Relaxed structures: CdGa4P4S

In CdGa4P4S, a fraction x of the S atoms was replaced by Se. Every composition used one cell of 20 atoms with 2 of these sites, and the atoms and the lattice relaxed.

CdGa4P4S (Cm), relaxed in HSE06 (VASP):
{"group": "Cm", "cell": {"a": 6.739, "b": 3.892, "c": 16.319, "beta": 97.91}, "sites": [["Cd", "2a", 0, 0, 0.9999], ["Ga", "2a", 0.0951, 0.5, 0.7845], ["Ga", "2a", 0.1968, 0, 0.5911], ["Ga", "2a", 0.2988, 0.5, 0.3967], ["Ga", "2a", 0.401, 0, 0.2024], ["P", "2a", 0.0518, 0, 0.1549], ["P", "2a", 0.2462, 0, 0.7382], ["P", "2a", 0.3476, 0.5, 0.5438], ["P", "2a", 0.4497, 0, 0.3495], ["S", "2a", 0.1423, 0.5, 0.9267]]}

CdGa4P4S (Cm), relaxed in PBEsol (VASP):
{"group": "Cm", "cell": {"a": 6.703, "b": 3.875, "c": 16.226, "beta": 97.87}, "sites": [["Cd", "2a", 0.4999, 0.5, 0], ["Ga", "2a", 0.0992, 0.5, 0.7981], ["Ga", "2a", 0.2012, 0, 0.6035], ["Ga", "2a", 0.3031, 0.5, 0.4088], ["Ga", "2a", 0.4049, 0, 0.2152], ["P", "2a", 0.0503, 0.5, 0.6509], ["P", "2a", 0.1523, 0, 0.4563], ["P", "2a", 0.2538, 0.5, 0.2616], ["P", "2a", 0.4484, 0.5, 0.8455], ["S", "2a", 0.3575, 0, 0.0725]]}

Cd2Ga8P8SeS (Pm), relaxed in PBEsol (VASP):
{"group": "Pm", "cell": {"a": 6.722, "b": 3.886, "c": 16.343, "beta": 97.83}, "sites": [["Cd", "1a", 0.9886, 0, 0.9978], ["Cd", "1b", 0.509, 0.5, 0.9949], ["Ga", "1a", 0.2007, 0, 0.6042], ["Ga", "1a", 0.4071, 0, 0.2207], ["Ga", "1a", 0.5989, 0, 0.795], ["Ga", "1a", 0.8047, 0, 0.4098], ["Ga", "1b", 0.0982, 0.5, 0.7977], ["Ga", "1b", 0.3027, 0.5, 0.411], ["Ga", "1b", 0.7017, 0.5, 0.6026], ["Ga", "1b", 0.9047, 0.5, 0.2159], ["P", "1a", 0.1525, 0, 0.4581], ["P", "1a", 0.5504, 0, 0.6491], ["P", "1a", 0.7563, 0, 0.2634], ["P", "1a", 0.9463, 0, 0.8444], ["P", "1b", 0.0499, 0.5, 0.6512], ["P", "1b", 0.253, 0.5, 0.2648], ["P", "1b", 0.4488, 0.5, 0.842], ["P", "1b", 0.6528, 0.5, 0.4564], ["S", "1b", 0.8588, 0.5, 0.0737], ["Se", "1a", 0.3565, 0, 0.072]]}

Cd2Ga8P8SeS (Pm), relaxed in r2SCAN (VASP):
{"group": "Pm", "cell": {"a": 6.743, "b": 3.896, "c": 16.42, "beta": 97.83}, "sites": [["Cd", "1a", 0.9887, 0, 0.9975], ["Cd", "1b", 0.5084, 0.5, 0.9946], ["Ga", "1a", 0.2008, 0, 0.6037], ["Ga", "1a", 0.4072, 0, 0.221], ["Ga", "1a", 0.599, 0, 0.7945], ["Ga", "1a", 0.8042, 0, 0.4099], ["Ga", "1b", 0.0983, 0.5, 0.7969], ["Ga", "1b", 0.3027, 0.5, 0.4111], ["Ga", "1b", 0.7017, 0.5, 0.6026], ["Ga", "1b", 0.9053, 0.5, 0.2166], ["P", "1a", 0.1522, 0, 0.458], ["P", "1a", 0.5503, 0, 0.6489], ["P", "1a", 0.7562, 0, 0.2639], ["P", "1a", 0.9463, 0, 0.8437], ["P", "1b", 0.0499, 0.5, 0.6507], ["P", "1b", 0.2534, 0.5, 0.2652], ["P", "1b", 0.4487, 0.5, 0.8415], ["P", "1b", 0.6526, 0.5, 0.4566], ["S", "1b", 0.8589, 0.5, 0.0749], ["Se", "1a", 0.3568, 0, 0.073]]}

CdGa4P4Se (Cm), relaxed in PBEsol (VASP):
{"group": "Cm", "cell": {"a": 6.74, "b": 3.896, "c": 16.466, "beta": 97.8}, "sites": [["Cd", "2a", 0.4974, 0.5, 0.9927], ["Ga", "2a", 0.0982, 0.5, 0.7946], ["Ga", "2a", 0.2011, 0, 0.6033], ["Ga", "2a", 0.3041, 0.5, 0.4119], ["Ga", "2a", 0.4069, 0, 0.2215], ["P", "2a", 0.0499, 0.5, 0.6495], ["P", "2a", 0.1529, 0, 0.4582], ["P", "2a", 0.2555, 0.5, 0.2667], ["P", "2a", 0.447, 0.5, 0.8408], ["Se", "2a", 0.3577, 0, 0.0733]]}

CdGa4P4Se (Cm), relaxed in r2SCAN (VASP):
{"group": "Cm", "cell": {"a": 6.761, "b": 3.906, "c": 16.538, "beta": 97.82}, "sites": [["Cd", "2a", 0.0029, 0, 0.0075], ["Ga", "2a", 0.0934, 0.5, 0.7782], ["Ga", "2a", 0.1962, 0, 0.5881], ["Ga", "2a", 0.2986, 0.5, 0.3969], ["Ga", "2a", 0.4012, 0, 0.2059], ["P", "2a", 0.0525, 0, 0.1597], ["P", "2a", 0.2449, 0, 0.733], ["P", "2a", 0.3474, 0.5, 0.5418], ["P", "2a", 0.4499, 0, 0.3508], ["Se", "2a", 0.1422, 0.5, 0.9257]]}
